Relaxed surfaces of MoNb2Au2 (I4/mmm)

Miller indices refer to the conventional cell with roughly a = 3.4 Å, c = 15.2 Å. A slab's termination, or an adsorbate's site, needn't be the most stable one. Unless it was free, the lattice is the bulk crystal's, which may come from another functional.

A (001) slab (4 Au, 2 Mo and 4 Nb atoms), relaxed in r2SCAN:
10
Lattice="3.3459 0 0 0 3.3459 0 0 0 28.5097" pbc="T T F"
Au 0 0 7.383
Nb 1.673 1.673 8.956
Mo 0 0 10.437
Nb 1.673 1.673 11.937
Au 0 0 13.476
Au 1.673 1.673 15.033
Nb 0 0 16.572
Mo 1.673 1.673 18.073
Nb 0 0 19.554
Au 1.673 1.673 21.127

A (001) slab with H added as an adsorbate (16 Au, 1 H, 8 Mo and 16 Nb atoms), relaxed in r2SCAN with the first 20 atoms held:
41
Lattice="6.6917 0 0 0 6.6917 0 0 0 28.5097" pbc="T T F"
Au 0 0 6.133
Au 3.346 0 6.133
Au 0 3.346 6.133
Au 3.346 3.346 6.133
Nb 1.673 1.673 7.706
Nb 5.019 1.673 7.706
Nb 1.673 5.019 7.706
Nb 5.019 5.019 7.706
Mo 0 0 9.187
Mo 3.346 0 9.187
Mo 0 3.346 9.187
Mo 3.346 3.346 9.187
Nb 1.673 1.673 10.687
Nb 5.019 1.673 10.687
Nb 1.673 5.019 10.687
Nb 5.019 5.019 10.687
Au 0 0 12.226
Au 3.346 0 12.226
Au 0 3.346 12.226
Au 3.346 3.346 12.226
Au 1.67 1.673 13.774
Au 5.021 1.673 13.774
Au 1.663 5.019 13.801
Au 5.029 5.019 13.801
Nb 3.346 0.02 15.319
Nb 3.346 3.326 15.319
Nb 0 0.031 15.354
Nb 0 3.315 15.354
Mo 1.671 1.673 16.822
Mo 5.021 1.673 16.822
Mo 1.682 5.019 16.823
Mo 5.01 5.019 16.823
Nb 3.346 0.041 18.293
Nb 3.346 3.305 18.293
Nb 0 3.547 18.364
Nb 0 6.491 18.364
Au 1.526 1.673 19.806
Au 5.166 1.673 19.806
H 0 5.019 19.942
Au 1.958 5.019 20.027
Au 4.734 5.019 20.027

A (001) slab with Cl added as an adsorbate (16 Au, 1 Cl, 8 Mo and 16 Nb atoms), relaxed in r2SCAN with the first 20 atoms held:
41
Lattice="6.6917 0 0 0 6.6917 0 0 0 28.5097" pbc="T T F"
Au 0 0 6.133
Au 3.346 0 6.133
Au 0 3.346 6.133
Au 3.346 3.346 6.133
Nb 1.673 1.673 7.706
Nb 5.019 1.673 7.706
Nb 1.673 5.019 7.706
Nb 5.019 5.019 7.706
Mo 0 0 9.187
Mo 3.346 0 9.187
Mo 0 3.346 9.187
Mo 3.346 3.346 9.187
Nb 1.673 1.673 10.687
Nb 5.019 1.673 10.687
Nb 1.673 5.019 10.687
Nb 5.019 5.019 10.687
Au 0 0 12.226
Au 3.346 0 12.226
Au 0 3.346 12.226
Au 3.346 3.346 12.226
Au 1.67 1.67 13.785
Au 5.022 1.67 13.785
Au 1.67 5.022 13.785
Au 5.022 5.022 13.785
Nb 0 0 15.337
Nb 3.346 0 15.343
Nb 0 3.346 15.343
Nb 3.346 3.346 15.291
Mo 1.658 1.658 16.834
Mo 5.034 1.658 16.834
Mo 1.658 5.034 16.834
Mo 5.034 5.034 16.834
Nb 3.346 0 18.267
Nb 0 3.346 18.267
Nb 3.346 3.346 18.274
Nb 0 0 18.414
Au 1.818 1.818 19.881
Au 4.874 1.818 19.881
Au 1.818 4.874 19.881
Au 4.874 4.874 19.881
Cl 0 0 21.106

A (001) slab with Cl added as an adsorbate (16 Au, 1 Cl, 8 Mo and 16 Nb atoms), relaxed in r2SCAN with the first 20 atoms held:
41
Lattice="6.6917 0 0 0 6.6917 0 0 0 28.5097" pbc="T T F"
Au 0 0 6.133
Au 3.346 0 6.133
Au 0 3.346 6.133
Au 3.346 3.346 6.133
Nb 1.673 1.673 7.706
Nb 5.019 1.673 7.706
Nb 1.673 5.019 7.706
Nb 5.019 5.019 7.706
Mo 0 0 9.187
Mo 3.346 0 9.187
Mo 0 3.346 9.187
Mo 3.346 3.346 9.187
Nb 1.673 1.673 10.687
Nb 5.019 1.673 10.687
Nb 1.673 5.019 10.687
Nb 5.019 5.019 10.687
Au 0 0 12.226
Au 3.346 0 12.226
Au 0 3.346 12.226
Au 3.346 3.346 12.226
Au 1.673 1.663 13.779
Au 5.019 1.67 13.792
Au 1.673 5.029 13.779
Au 5.019 5.022 13.792
Nb 0.013 0 15.348
Nb 3.333 0 15.348
Nb 0.021 3.346 15.311
Nb 3.325 3.346 15.311
Mo 1.673 1.682 16.844
Mo 5.019 1.664 16.812
Mo 1.673 5.01 16.844
Mo 5.019 5.028 16.812
Nb 3.488 0 18.329
Nb 6.55 0 18.329
Nb 3.349 3.346 18.278
Nb 6.689 3.346 18.278
Au 1.673 1.727 19.841
Au 1.673 4.965 19.841
Au 5.019 1.803 19.982
Au 5.019 4.888 19.982
Cl 1.673 0 21.685
